Relaxed point defects in SrSnN2 (R-3m)

Each is one defect in a periodic cell, named by the atoms that it adds and removes. Nearby atoms may have rearranged, and its site needn't be the most stable one. Unless it was free, the lattice is the bulk crystal's, which may come from another functional.

Sr in place of one N atom (N31Sn16Sr17, charge +3), loosely relaxed in r2SCAN+rVV10:
64
Lattice="6.7711 -3.9093 -5.7666 0 7.8186 -5.7666 6.7711 3.9093 5.7666" pbc="T T T"
N 4.965 4.884 -9.863
N 8.587 4.886 -9.864
N 6.78 2.099 -9.726
Sn 6.775 5.786 -8.462
Sr 6.781 2.73 -7.35
Sr 5.064 -0.953 -5.758
Sr 5.055 4.93 -5.78
Sr 8.491 4.933 -5.778
Sr 6.775 -3.823 -5.733
Sr 6.771 1.634 -4.974
N 3.529 5.821 -4.202
N 10.023 5.819 -4.202
N 3.368 0.038 -4.053
N 10.185 0.038 -4.053
N 1.692 3.002 -4.056
N 5.054 2.964 -4.072
N 8.494 2.962 -4.074
N 11.858 3.004 -4.054
N 6.774 5.867 -4.084
N 5.112 8.817 -4.052
N 8.437 8.818 -4.053
N 6.775 -0.287 -3.881
Sn 2.148 6.897 -3.211
Sn 11.399 6.895 -3.205
Sn 3.414 3.895 -2.889
Sn 6.773 3.949 -2.852
Sn 10.133 3.897 -2.889
Sn 5.193 6.863 -2.904
Sn 8.353 6.865 -2.905
Sn 4.977 0.913 -2.753
Sn 8.572 0.913 -2.756
N 6.774 1.944 -1.77
N 3.414 7.823 -1.75
N 10.126 7.822 -1.753
N 8.589 -0.94 -1.65
N 3.367 2.015 -1.709
N 10.179 2.017 -1.708
N 5.085 4.912 -1.738
N 8.46 4.913 -1.738
N 1.729 4.992 -1.723
N 11.82 5.002 -1.724
N 6.772 7.829 -1.701
N 4.956 -0.941 -1.648
Sr 3.4 0.086 -0.093
Sr 10.148 0.082 -0.089
Sr 5.099 8.822 -0.064
Sr 8.449 8.823 -0.064
Sr 6.774 0.004 -0.016
Sr 1.713 2.955 0.008
Sr 5.098 2.961 0.01
Sr 8.449 2.963 0.01
Sr 3.419 5.889 0
Sr 6.773 5.885 0.006
Sr 10.128 5.889 0.001
N 6.774 3.965 1.696
Sn 6.776 7.797 2.846
Sn 3.45 2.013 2.877
Sn 6.773 2.01 2.866
Sn 10.099 2.012 2.874
Sn 5.112 4.92 2.88
Sn 8.436 4.919 2.879
N 5.119 2.974 4.056
N 8.427 2.974 4.055
N 6.773 5.927 4.056

Sr in place of one N atom (N31Sn16Sr17, charge +5), loosely relaxed in r2SCAN+rVV10:
64
Lattice="6.7711 -3.9093 -5.7666 0 7.8186 -5.7666 6.7711 3.9093 5.7666" pbc="T T T"
N 5.177 4.841 -9.754
N 6.745 1.99 -9.709
N 8.426 4.897 -9.722
Sn 3.443 5.836 -8.667
Sr 6.047 4.342 -7.505
Sr 0.03 7.801 -5.756
Sr 6.772 1.932 -5.716
Sr 8.494 4.902 -5.708
Sr 4.869 5.008 -5.257
N 6.794 0.19 -4.233
N 10.012 5.758 -4.224
N 5.075 2.937 -4.064
N 8.457 2.937 -4.082
N 6.764 5.864 -4.066
N 3.464 -0.02 -4.007
N 10.166 0 -4.039
N 1.713 2.937 -4.017
N 11.857 2.926 -4.042
N 3.296 5.917 -4.032
N 8.523 8.742 -4.006
N 5.087 8.776 -4.014
Sn 6.976 -1.476 -3.177
Sn 11.545 6.434 -3.165
Sn 1.713 0.934 -2.868
Sn 5.063 1.072 -2.902
Sn 8.544 1.082 -2.882
Sn 10.11 3.79 -2.882
Sn 6.78 3.907 -2.853
Sn 1.844 6.757 -2.936
Sn 8.378 6.809 -2.903
Sn 6.817 9.78 -2.867
Sn 3.354 3.856 -2.809
Sn 5.114 6.895 -2.811
N 5.263 -1.13 -1.709
N 8.472 -0.946 -1.74
N 3.421 1.946 -1.684
N 6.784 1.948 -1.742
N 10.159 1.955 -1.698
N 1.664 4.919 -1.68
N 5.063 4.897 -1.745
N 8.478 4.881 -1.74
N 11.825 4.859 -1.744
N 10.381 7.735 -1.715
N 3.343 7.83 -1.684
N 6.799 7.795 -1.686
Sr 10.17 0.026 -0.064
Sr 1.759 2.935 -0.096
Sr 11.836 2.91 -0.065
Sr 5.11 8.739 -0.092
Sr 8.472 8.743 -0.052
Sr 3.436 0.022 -0.048
Sr 6.797 0.031 0.007
Sr 5.118 2.938 0.043
Sr 8.484 2.923 0.049
Sr 3.415 5.847 0.028
Sr 6.787 5.826 0.041
Sr 10.145 5.828 0.006
N 6.819 3.881 1.73
Sn 3.433 1.986 2.898
Sn 5.129 4.858 2.883
Sn 6.771 7.76 2.898
N 5.112 2.923 4.076
N 8.535 2.893 4.087
N 6.798 5.839 4.073

Sr in place of one N atom (N31Sn16Sr17, charge -1), loosely relaxed in r2SCAN+rVV10:
64
Lattice="6.7711 -3.9093 -5.7666 0 7.8186 -5.7666 6.7711 3.9093 5.7666" pbc="T T T"
Sr 6.763 3.92 -11.351
N 4.952 4.961 -9.883
Sn 8.366 2.98 -8.476
Sr 5.582 4.597 -7.321
Sr 6.743 1.902 -5.832
Sr 1.689 4.913 -5.767
Sr 8.506 4.937 -5.828
Sr 3.359 7.798 -5.762
Sr 5.119 -1.015 -5.719
Sr 10.212 7.798 -5.72
Sr 4.846 5.027 -4.892
N 3.385 0.04 -4.099
N 10.252 0.03 -4.128
N 6.895 0.109 -4.13
N 11.872 2.836 -4.125
N 1.733 2.871 -4.073
N 5.109 2.852 -4.081
N 8.479 2.925 -4.108
N 10.127 5.71 -4.12
N 6.857 5.882 -4.074
N 5.15 8.795 -4.073
N 8.432 8.783 -4.093
N 3.158 5.996 -3.838
Sn 7.221 -1.699 -3.061
Sn 11.863 6.324 -3.059
Sn 5.07 0.949 -2.874
Sn 8.584 1.039 -2.915
Sn 10.163 3.777 -2.911
Sn 6.85 3.867 -2.864
Sn 8.49 6.869 -2.87
Sn 3.251 3.832 -2.745
Sn 5.079 7.004 -2.739
N 5.077 4.891 -1.795
N 8.722 -0.806 -1.748
N 3.409 1.942 -1.704
N 10.193 1.934 -1.73
N 6.817 1.963 -1.728
N 11.829 4.569 -1.746
N 8.482 4.846 -1.723
N 6.8 7.8 -1.701
N 4.926 -0.867 -1.642
N 1.64 4.754 -1.649
N 3.478 7.934 -1.648
N 10.002 7.92 -1.638
Sr 6.786 -0.033 -0.1
Sr 1.747 2.921 -0.059
Sr 10.191 5.874 -0.1
Sr 5.12 8.759 -0.053
Sr 5.124 2.908 -0.018
Sr 8.525 2.897 -0.002
Sr 6.812 5.834 -0.019
Sr 3.372 5.873 -0.044
N 1.917 1.114 1.588
N 6.815 3.886 1.646
N 6.777 9.52 1.588
Sn 10.111 1.984 2.826
Sn 3.537 2.016 2.853
Sn 6.823 1.977 2.866
Sn 8.475 4.833 2.867
Sn 5.134 4.852 2.859
Sn 6.793 7.656 2.852
N 5.171 2.946 4.046
N 8.431 2.952 4.037
N 6.805 5.777 4.043

Sr in place of one N atom (N31Sn16Sr17, charge -3), loosely relaxed in r2SCAN+rVV10:
64
Lattice="6.7711 -3.9093 -5.7666 0 7.8186 -5.7666 6.7711 3.9093 5.7666" pbc="T T T"
N 6.748 1.843 -9.807
Sr 6.794 4.235 -8.68
Sr 6.775 2.03 -6.108
Sr 4.986 4.861 -5.845
Sr 8.56 4.86 -5.832
Sr 3.467 7.714 -5.81
Sr 10.083 7.719 -5.815
Sr 6.774 7.771 -5.775
Sr 5.094 -1.053 -5.684
Sr 8.449 -1.047 -5.693
Sr 3.387 1.941 -5.724
Sr 10.175 1.932 -5.707
Sr 1.666 4.933 -5.661
Sr 11.864 4.926 -5.674
N 6.776 0.646 -4.2
N 11.5 8.643 -4.18
N 2.049 8.669 -4.206
N 3.373 0.024 -4.057
N 10.177 0.02 -4.053
N 1.703 2.883 -4.057
N 11.849 2.879 -4.057
N 5.036 3.005 -4.058
N 8.521 3.003 -4.055
N 6.78 5.855 -4.052
N 5.169 8.784 -4.079
N 8.381 8.787 -4.08
N 3.531 5.773 -4.002
N 10.02 5.775 -3.996
Sn 6.77 -1.054 -3.102
Sn 3.442 9.71 -2.956
Sn 5.007 1.175 -2.892
Sn 8.54 1.175 -2.889
Sn 6.777 3.927 -2.897
Sn 10.1 9.705 -2.949
Sn 6.774 9.758 -2.882
Sn 3.423 3.837 -2.841
Sn 10.131 3.839 -2.835
Sn 5.208 6.837 -2.847
Sn 8.353 6.843 -2.839
Sn 2.163 6.6 -2.652
Sn 11.41 6.606 -2.675
N 5.096 -0.875 -1.774
N 8.446 -0.89 -1.771
N 3.388 1.924 -1.676
N 10.159 1.923 -1.67
N 6.774 2.016 -1.662
N 5.122 4.858 -1.661
N 8.434 4.861 -1.658
N 6.774 7.826 -1.66
N 1.832 4.602 -1.637
N 11.731 4.59 -1.635
N 3.72 7.813 -1.634
N 9.827 7.84 -1.625
Sr 5.071 2.915 0.031
Sr 8.474 2.921 0.033
Sr 6.777 5.87 0.011
N 6.773 3.902 1.703
Sn 5.095 4.865 2.886
Sn 8.454 4.866 2.886
Sn 6.768 7.766 2.878
N 5.09 2.927 4.047
N 8.453 2.932 4.047
N 6.773 5.807 4.061
Sr 6.772 3.903 5.726

Sr in place of one N atom (N31Sn16Sr17, charge +2, atomic moments summing to 0.8 μB), loosely relaxed in r2SCAN+rVV10:
64
Lattice="6.7711 -3.9093 -5.7666 0 7.8186 -5.7666 6.7711 3.9093 5.7666" pbc="T T T"
N 8.58 4.874 -9.86
N 4.889 4.983 -9.922
N 6.98 2.025 -9.785
Sn 6.765 5.784 -8.471
Sr 6.76 2.685 -7.389
Sr 5.078 -0.959 -5.761
Sr 5.054 4.904 -5.824
Sr 8.509 4.935 -5.764
Sr 11.885 4.949 -5.756
Sr 6.752 -3.837 -5.703
Sr 6.795 1.648 -4.983
N 3.58 5.821 -4.203
N 10.035 5.877 -4.155
N 10.18 0.034 -4.053
N 3.353 0.059 -4.058
N 1.716 2.961 -4.066
N 5.066 2.958 -4.075
N 8.513 2.979 -4.067
N 11.868 3.001 -4.061
N 6.772 5.867 -4.087
N 5.096 8.818 -4.056
N 8.395 8.839 -4.075
N 6.782 -0.27 -3.874
Sn 2.139 6.846 -3.237
Sn 11.362 7.062 -3.14
Sn 3.426 3.881 -2.884
Sn 10.171 3.92 -2.869
Sn 6.786 3.956 -2.853
Sn 5.179 6.861 -2.905
Sn 8.331 6.886 -2.904
Sn 4.979 0.917 -2.76
Sn 8.576 0.913 -2.756
N 6.779 1.946 -1.768
N 3.401 7.813 -1.75
N 4.937 -0.936 -1.653
N 8.581 -0.945 -1.655
N 3.381 2.006 -1.7
N 10.18 2.006 -1.714
N 1.771 4.928 -1.718
N 5.101 4.906 -1.732
N 8.462 4.922 -1.73
N 11.879 4.866 -1.651
N 6.735 7.838 -1.699
N 9.993 7.881 -1.745
Sr 3.388 0.077 -0.089
Sr 10.125 0.08 -0.085
Sr 8.453 8.81 -0.057
Sr 6.755 -0.003 -0.023
Sr 1.713 2.942 0.011
Sr 5.098 2.961 0.012
Sr 8.451 2.969 -0.002
Sr 3.423 5.891 -0.008
Sr 6.778 5.893 0.005
Sr 10.156 5.883 -0.034
N 6.763 3.962 1.688
Sn 3.434 1.992 2.882
Sn 6.751 2.011 2.868
Sn 10.05 2.058 2.86
Sn 5.11 4.917 2.882
Sn 8.432 4.92 2.871
Sn 6.811 7.779 2.853
N 5.104 2.968 4.062
N 8.406 2.987 4.05
N 6.789 5.894 4.051

Sr in place of one N atom (N31Sn16Sr17, charge +4, atomic moments summing to 0.6 μB), loosely relaxed in r2SCAN+rVV10:
64
Lattice="6.7711 -3.9093 -5.7666 0 7.8186 -5.7666 6.7711 3.9093 5.7666" pbc="T T T"
N 5.034 4.867 -9.789
N 8.519 4.869 -9.792
N 6.779 2.071 -9.748
Sn 6.773 5.902 -8.565
Sr 6.782 2.829 -7.433
Sr 5.06 4.919 -5.761
Sr 8.486 4.921 -5.76
Sr 6.774 -3.851 -5.748
Sr 6.772 1.672 -5.063
N 3.546 5.812 -4.221
N 10.006 5.809 -4.22
N 8.493 2.95 -4.067
N 5.057 2.951 -4.065
N 6.775 5.861 -4.084
N 3.383 0.026 -4.035
N 10.169 0.027 -4.033
N 1.698 2.998 -4.038
N 11.853 3 -4.035
N 5.097 8.814 -4.047
N 8.453 8.814 -4.048
N 6.776 -0.218 -3.949
Sn 2.177 6.849 -3.203
Sn 11.369 6.846 -3.197
Sn 3.424 3.883 -2.889
Sn 10.123 3.884 -2.889
Sn 5.202 6.86 -2.898
Sn 8.345 6.861 -2.898
Sn 4.99 0.945 -2.773
Sn 8.558 0.945 -2.774
Sn 6.773 3.943 -2.845
N 6.772 1.943 -1.762
N 3.412 7.816 -1.751
N 10.128 7.816 -1.752
N 5.013 -0.963 -1.665
N 8.532 -0.962 -1.663
N 3.378 2.006 -1.697
N 10.168 2.007 -1.696
N 5.083 4.912 -1.739
N 8.462 4.911 -1.739
N 1.715 5.03 -1.725
N 11.835 5.04 -1.726
N 6.772 7.826 -1.704
Sr 3.409 0.075 -0.086
Sr 10.14 0.074 -0.083
Sr 5.1 8.807 -0.063
Sr 8.448 8.807 -0.063
Sr 6.773 0.023 0.009
Sr 1.72 2.962 -0.015
Sr 5.099 2.967 0.022
Sr 8.447 2.967 0.022
Sr 11.829 2.964 -0.016
Sr 3.425 5.883 0.007
Sr 6.773 5.884 0.018
Sr 10.122 5.883 0.007
N 6.775 3.96 1.713
Sn 6.777 7.811 2.848
Sn 3.449 2.003 2.89
Sn 6.773 2.008 2.874
Sn 10.098 2.003 2.89
Sn 5.109 4.917 2.888
Sn 8.438 4.917 2.887
N 5.104 2.97 4.066
N 8.441 2.97 4.065
N 6.773 5.93 4.066

Sr in place of one N atom (N31Sn16Sr17, charge -2, atomic moments summing to 0.4 μB), loosely relaxed in r2SCAN+rVV10:
64
Lattice="6.7711 -3.9093 -5.7666 0 7.8186 -5.7666 6.7711 3.9093 5.7666" pbc="T T T"
N 6.766 1.865 -9.809
Sr 6.793 4.234 -8.678
Sr 6.771 2.007 -6.112
Sr 5 4.864 -5.812
Sr 8.542 4.861 -5.805
Sr 3.463 7.721 -5.816
Sr 10.089 7.726 -5.822
Sr 6.776 7.801 -5.768
Sr 5.088 -1.069 -5.69
Sr 8.459 -1.06 -5.696
Sr 3.389 1.926 -5.724
Sr 10.166 1.925 -5.713
Sr 1.665 4.924 -5.657
Sr 11.873 4.92 -5.66
N 6.779 0.651 -4.189
N 2.054 8.649 -4.178
N 11.499 8.624 -4.156
N 3.385 0.022 -4.052
N 1.707 2.878 -4.059
N 11.845 2.877 -4.059
N 5.047 3.003 -4.062
N 8.506 3.003 -4.057
N 6.775 5.854 -4.062
N 5.165 8.79 -4.074
N 8.387 8.791 -4.075
N 10.167 0.023 -4.048
N 3.531 5.768 -4.017
N 10.014 5.767 -4.019
Sn 6.774 -1.067 -3.126
Sn 3.445 9.708 -2.951
Sn 5.01 1.174 -2.893
Sn 8.539 1.175 -2.891
Sn 6.774 3.93 -2.878
Sn 10.102 9.707 -2.948
Sn 6.774 9.758 -2.883
Sn 3.417 3.835 -2.844
Sn 10.135 3.839 -2.839
Sn 5.203 6.845 -2.844
Sn 8.349 6.847 -2.843
Sn 2.167 6.611 -2.677
Sn 11.382 6.622 -2.695
N 5.118 -0.889 -1.767
N 8.428 -0.897 -1.763
N 3.398 1.924 -1.679
N 10.15 1.925 -1.675
N 6.774 2.021 -1.665
N 5.112 4.869 -1.667
N 8.437 4.87 -1.666
N 6.774 7.819 -1.666
N 1.814 4.6 -1.639
N 11.744 4.591 -1.636
N 3.703 7.831 -1.633
N 9.844 7.843 -1.629
Sr 5.071 2.924 0.034
Sr 8.474 2.927 0.035
Sr 6.776 5.867 0.015
N 6.774 3.899 1.707
Sn 5.096 4.865 2.886
Sn 8.455 4.866 2.885
Sn 6.771 7.772 2.875
N 5.087 2.927 4.049
N 8.46 2.93 4.048
N 6.775 5.816 4.057
Sr 6.776 3.904 5.719

Sr in place of one Sn atom (N32Sn15Sr17, charge -1, atomic moments summing to 0.7 μB), loosely relaxed in r2SCAN+rVV10:
64
Lattice="6.7711 -3.9093 -5.7666 0 7.8186 -5.7666 6.7711 3.9093 5.7666" pbc="T T T"
N 6.772 1.957 -9.842
N 5.082 4.882 -9.841
N 8.463 4.882 -9.841
Sn 6.771 5.855 -8.656
N 6.77 3.906 -7.469
Sr 6.761 1.941 -5.765
Sr 5.065 4.883 -5.77
Sr 8.467 4.887 -5.769
N 3.37 -0.027 -4.052
N 6.776 -0.019 -4.072
N 10.175 -0.026 -4.056
N 4.941 2.846 -4.141
N 8.608 2.832 -4.137
N 1.665 2.931 -4.05
N 11.869 2.931 -4.053
N 3.376 5.872 -4.076
N 10.164 5.866 -4.077
N 6.762 6.044 -4.134
N 5.068 8.82 -4.056
N 8.473 8.81 -4.052
Sn 5.068 0.972 -2.9
Sn 8.479 0.953 -2.889
Sn 3.38 3.904 -2.898
Sr 6.77 3.908 -2.886
Sn 10.163 3.911 -2.875
Sn 1.688 6.841 -2.888
Sn 8.473 6.845 -2.874
Sn 11.851 6.84 -2.887
Sn 5.063 6.863 -2.884
N 5.07 -0.994 -1.723
N 8.473 -1.003 -1.715
N 3.377 1.95 -1.696
N 10.165 1.945 -1.695
N 1.673 4.886 -1.722
N 11.875 4.885 -1.721
N 3.366 7.842 -1.716
N 6.766 7.835 -1.7
N 10.172 7.843 -1.721
N 6.778 1.772 -1.639
N 4.933 4.984 -1.635
N 8.601 4.97 -1.634
Sr 3.392 -0.001 -0.007
Sr 6.77 -0.001 -0.003
Sr 10.151 -0.002 -0.001
Sr 1.696 2.936 -0.007
Sr 5.074 2.928 -0.003
Sr 8.475 2.934 -0.004
Sr 11.846 2.938 -0.004
Sr 3.385 5.862 -0.003
Sr 6.78 5.874 -0.009
Sr 10.155 5.863 -0.002
Sr 5.075 8.79 0
Sr 8.467 8.787 -0.003
N 6.771 3.91 1.697
Sn 3.383 1.953 2.881
Sn 6.773 1.96 2.883
Sn 10.156 1.954 2.88
Sn 5.082 4.887 2.882
Sn 8.461 4.885 2.882
Sn 6.77 7.818 2.881
N 5.079 2.934 4.065
N 8.459 2.934 4.068
N 6.77 5.859 4.069
Sr 6.77 3.908 5.764

Sn in place of one N atom (N31Sn17Sr16, charge +1), loosely relaxed in r2SCAN+rVV10:
64
Lattice="6.7711 -3.9093 -5.7666 0 7.8186 -5.7666 6.7711 3.9093 5.7666" pbc="T T T"
Sr 6.774 3.888 -11.375
N 6.776 1.82 -9.88
N 5.057 4.967 -9.84
N 8.499 4.96 -9.841
Sn 6.77 3.928 -7.807
Sr 6.776 1.861 -5.692
Sr 4.986 4.955 -5.68
Sr 8.561 4.952 -5.68
N 3.381 0.01 -4.056
N 10.171 0.009 -4.056
N 6.777 0.11 -4.115
N 1.706 2.901 -4.057
N 5.085 2.939 -4.091
N 8.467 2.938 -4.09
N 11.845 2.9 -4.058
N 3.452 5.821 -4.109
N 10.099 5.822 -4.113
N 6.776 5.866 -4.082
N 5.092 8.8 -4.058
N 8.46 8.801 -4.059
Sn 6.772 -1.516 -2.887
Sn 5.019 1.053 -2.864
Sn 8.53 1.05 -2.863
Sn 3.419 3.815 -2.865
Sn 10.131 3.813 -2.865
Sn 6.774 3.911 -2.874
Sn 2.043 6.603 -2.856
Sn 11.504 6.598 -2.854
Sn 5.163 6.863 -2.863
Sn 8.386 6.864 -2.863
N 5.043 -0.837 -1.702
N 8.504 -0.839 -1.702
N 3.396 1.957 -1.698
N 6.774 1.978 -1.731
N 10.151 1.957 -1.698
N 1.789 4.774 -1.703
N 11.758 4.774 -1.702
N 5.096 4.878 -1.732
N 8.452 4.878 -1.734
N 3.51 7.783 -1.714
N 6.774 7.811 -1.705
N 10.038 7.784 -1.712
Sr 3.368 0.033 -0.006
Sr 6.775 0.039 0.027
Sr 10.182 0.033 -0.005
Sr 1.707 2.915 -0.03
Sr 5.089 2.938 0.02
Sr 8.46 2.938 0.02
Sr 11.843 2.917 -0.031
Sr 3.42 5.842 0.026
Sr 10.129 5.843 0.027
Sr 6.775 5.851 0.015
Sr 5.098 8.78 -0.033
Sr 8.448 8.78 -0.034
N 6.776 3.903 1.707
Sn 6.776 7.783 2.849
Sn 3.396 1.967 2.872
Sn 6.774 1.981 2.894
Sn 10.151 1.968 2.872
Sn 5.105 4.866 2.893
Sn 8.444 4.866 2.894
N 5.089 2.937 4.065
N 8.458 2.938 4.066
N 6.774 5.841 4.062

Sn in place of one N atom (N31Sn17Sr16, charge +3), loosely relaxed in r2SCAN+rVV10:
64
Lattice="6.7711 -3.9093 -5.7666 0 7.8186 -5.7666 6.7711 3.9093 5.7666" pbc="T T T"
N 6.779 1.852 -9.836
N 5.065 4.623 -9.779
N 8.482 4.619 -9.777
Sn 6.772 4.293 -8.458
Sr 6.776 1.953 -5.811
Sr 5.068 4.924 -5.762
Sr 8.477 4.923 -5.761
Sr 5.103 -1.027 -5.712
Sr 8.45 -1.028 -5.713
Sr 6.774 7.943 -5.553
N 6.779 0.179 -4.138
N 5.08 2.953 -4.099
N 8.472 2.956 -4.098
N 3.495 5.742 -4.136
N 10.056 5.743 -4.136
N 6.774 5.86 -4.086
N 3.406 -0.018 -4.038
N 10.146 -0.019 -4.035
N 1.703 2.89 -4.045
N 11.85 2.893 -4.047
N 5.048 8.794 -4.005
N 8.503 8.796 -4.008
Sn 2.025 6.537 -2.954
Sn 11.525 6.54 -2.952
Sn 4.97 1.143 -2.872
Sn 8.582 1.147 -2.87
Sn 3.417 3.833 -2.879
Sn 10.136 3.833 -2.877
Sn 6.773 3.916 -2.881
Sn 5.146 6.81 -2.862
Sn 8.4 6.813 -2.864
Sn 3.414 9.768 -2.854
Sn 6.776 9.785 -2.855
Sn 10.133 9.771 -2.857
Sn 6.773 -1.081 -2.556
N 3.358 1.995 -1.686
N 6.773 1.982 -1.727
N 10.192 1.998 -1.683
N 1.73 4.816 -1.696
N 11.819 4.818 -1.696
N 5.086 4.875 -1.724
N 8.462 4.877 -1.726
N 3.388 7.754 -1.704
N 6.773 7.788 -1.714
N 10.158 7.754 -1.708
N 4.988 -0.717 -1.604
N 8.559 -0.717 -1.609
Sr 6.774 11.648 -0.086
Sr 3.358 0.029 0.018
Sr 10.189 0.032 0.017
Sr 5.079 2.94 0.018
Sr 8.469 2.941 0.016
Sr 3.409 5.823 0.024
Sr 6.775 5.828 0.023
Sr 10.14 5.825 0.023
Sr 5.087 8.731 -0.027
Sr 8.465 8.73 -0.03
N 6.774 3.885 1.737
Sn 5.096 4.873 2.894
Sn 8.452 4.869 2.894
Sn 6.775 7.755 2.873
N 5.065 2.903 4.074
N 8.482 2.903 4.075
N 6.775 5.839 4.081

Sn in place of one N atom (N31Sn17Sr16, charge +5), loosely relaxed in r2SCAN+rVV10:
64
Lattice="6.7711 -3.9093 -5.7666 0 7.8186 -5.7666 6.7711 3.9093 5.7666" pbc="T T T"
N 6.769 2.061 -9.715
N 8.387 4.829 -9.724
N 5.176 4.851 -9.728
Sn 6.774 3.919 -8.642
Sr 6.773 1.957 -5.776
Sr 5.083 4.891 -5.767
Sr 8.468 4.891 -5.764
N 6.777 0.161 -4.165
N 3.514 5.779 -4.167
N 10.038 5.779 -4.165
N 5.085 2.936 -4.092
N 8.463 2.934 -4.092
N 6.774 5.858 -4.093
N 3.407 -0.014 -4.017
N 10.144 -0.016 -4.016
N 1.691 2.95 -4.016
N 11.858 2.949 -4.016
N 5.06 8.787 -4.016
N 8.494 8.787 -4.02
Sn 3.352 -1.931 -2.855
Sn 5.023 1.098 -2.873
Sn 8.524 1.095 -2.873
Sn 3.458 3.804 -2.874
Sn 10.089 3.799 -2.874
Sn 6.774 3.909 -2.877
Sn 5.211 6.831 -2.873
Sn 8.338 6.833 -2.875
Sn 6.767 -1.316 -2.812
Sn 0.003 3.855 -2.847
Sn 2.238 6.524 -2.811
Sn 11.321 6.519 -2.813
N 5.068 -0.9 -1.666
N 8.473 -0.905 -1.669
N 3.391 1.959 -1.691
N 6.773 1.962 -1.732
N 10.154 1.956 -1.69
N 1.75 4.839 -1.667
N 11.794 4.836 -1.666
N 5.086 4.884 -1.734
N 8.462 4.885 -1.736
N 3.455 7.789 -1.669
N 6.775 7.812 -1.695
N 10.097 7.787 -1.677
Sr 3.387 0.029 0.005
Sr 10.165 0.026 0.004
Sr 1.719 2.913 0.005
Sr 5.096 2.941 0.027
Sr 8.453 2.943 0.026
Sr 11.831 2.915 0.003
Sr 6.774 5.84 0.025
Sr 5.111 8.781 0.008
Sr 8.44 8.781 0.008
Sr 6.774 0.079 0.094
Sr 3.451 5.826 0.088
Sr 10.097 5.828 0.088
N 6.774 3.906 1.748
Sn 3.427 1.977 2.914
Sn 6.776 1.968 2.894
Sn 5.093 4.876 2.895
Sn 8.455 4.875 2.894
N 5.063 2.917 4.081
N 8.486 2.917 4.081
N 6.775 5.882 4.082
Sr 6.776 3.908 5.581

Sn in place of one N atom (N31Sn17Sr16, charge -1), loosely relaxed in r2SCAN+rVV10:
64
Lattice="6.7711 -3.9093 -5.7666 0 7.8186 -5.7666 6.7711 3.9093 5.7666" pbc="T T T"
Sr 6.773 3.908 -11.424
N 6.775 1.822 -9.958
N 4.962 4.959 -9.96
N 8.59 4.952 -9.958
Sn 6.771 3.914 -7.343
Sr 3.421 1.973 -5.817
Sr 6.773 7.765 -5.819
Sr 6.777 1.763 -5.563
Sr 4.905 4.973 -5.554
Sr 8.641 4.973 -5.562
N 3.375 0.037 -4.089
N 10.178 0.035 -4.089
N 1.722 2.906 -4.086
N 11.83 2.904 -4.087
N 5.122 8.789 -4.083
N 8.428 8.788 -4.084
N 6.776 -0.008 -4.039
N 5.074 2.925 -4.031
N 8.478 2.925 -4.032
N 3.388 5.873 -4.031
N 6.775 5.873 -4.03
N 10.161 5.871 -4.034
Sn 6.772 -1.757 -2.952
Sn 6.775 3.908 -2.857
Sn 11.68 6.74 -2.944
Sn 1.872 6.751 -2.944
Sn 5.015 1 -2.849
Sn 8.535 0.997 -2.847
Sn 3.374 3.843 -2.844
Sn 10.174 3.839 -2.845
Sn 5.134 6.886 -2.847
Sn 8.415 6.886 -2.847
N 5.014 -0.893 -1.734
N 8.533 -0.893 -1.734
N 10.166 1.95 -1.696
N 3.382 1.952 -1.695
N 6.775 1.953 -1.709
N 1.735 4.787 -1.728
N 11.811 4.787 -1.73
N 5.085 4.884 -1.704
N 8.465 4.883 -1.705
N 3.499 7.837 -1.729
N 6.773 7.827 -1.686
N 10.047 7.838 -1.728
Sr 3.382 0.012 -0.034
Sr 10.169 0.011 -0.03
Sr 1.707 2.913 -0.033
Sr 5.085 2.925 0.018
Sr 8.467 2.926 0.02
Sr 11.843 2.915 -0.036
Sr 3.357 5.879 -0.05
Sr 6.777 5.864 0.018
Sr 5.096 8.795 -0.035
Sr 8.449 8.795 -0.036
N 6.776 3.91 1.677
Sn 3.393 1.958 2.852
Sn 6.775 1.974 2.867
Sn 10.157 1.957 2.851
Sn 5.099 4.878 2.866
Sn 8.452 4.878 2.866
Sn 6.775 7.82 2.852
N 5.101 2.945 4.034
N 8.446 2.946 4.035
N 6.775 5.841 4.034

Sn in place of one N atom (N31Sn17Sr16, charge +2, atomic moments summing to 0.7 μB), loosely relaxed in r2SCAN+rVV10:
64
Lattice="6.7711 -3.9093 -5.7666 0 7.8186 -5.7666 6.7711 3.9093 5.7666" pbc="T T T"
N 6.786 1.817 -9.873
N 5.051 4.767 -9.803
N 8.497 4.757 -9.799
Sn 6.778 4.162 -8.267
Sr 6.776 1.93 -5.816
Sr 5.095 -1.023 -5.735
Sr 8.455 -1.024 -5.733
Sr 5.04 4.926 -5.745
Sr 8.513 4.924 -5.743
Sr 6.773 7.92 -5.606
N 6.775 0.151 -4.135
N 1.706 2.888 -4.051
N 5.083 2.947 -4.102
N 8.469 2.947 -4.099
N 11.847 2.889 -4.051
N 3.485 5.77 -4.118
N 10.07 5.772 -4.119
N 6.777 5.858 -4.091
N 3.397 -0.01 -4.044
N 10.153 -0.011 -4.043
N 5.064 8.8 -4.029
N 8.484 8.801 -4.03
Sn 4.988 1.119 -2.873
Sn 8.56 1.118 -2.871
Sn 3.413 3.826 -2.873
Sn 10.139 3.829 -2.872
Sn 6.774 3.913 -2.882
Sn 2.042 6.562 -2.896
Sn 11.502 6.569 -2.889
Sn 5.157 6.831 -2.861
Sn 8.392 6.832 -2.862
Sn 3.408 9.767 -2.879
Sn 10.139 9.77 -2.882
Sn 6.772 -1.203 -2.629
N 3.374 1.98 -1.693
N 6.773 1.985 -1.732
N 10.173 1.982 -1.693
N 1.756 4.781 -1.69
N 11.794 4.784 -1.691
N 5.092 4.876 -1.73
N 8.456 4.877 -1.731
N 3.462 7.765 -1.7
N 6.774 7.797 -1.712
N 10.084 7.767 -1.699
N 5.006 -0.742 -1.634
N 8.539 -0.743 -1.636
Sr 3.363 0.021 0.009
Sr 10.184 0.022 0.009
Sr 5.082 2.941 0.015
Sr 8.465 2.942 0.014
Sr 3.415 5.826 0.028
Sr 6.774 5.838 0.02
Sr 10.133 5.826 0.029
Sr 5.093 8.755 -0.019
Sr 8.46 8.753 -0.024
Sr 6.772 11.664 0.016
N 6.774 3.889 1.722
Sn 6.774 1.974 2.909
Sn 5.101 4.866 2.896
Sn 8.447 4.866 2.895
Sn 6.776 7.761 2.857
N 5.074 2.917 4.069
N 8.472 2.918 4.068
N 6.774 5.833 4.071
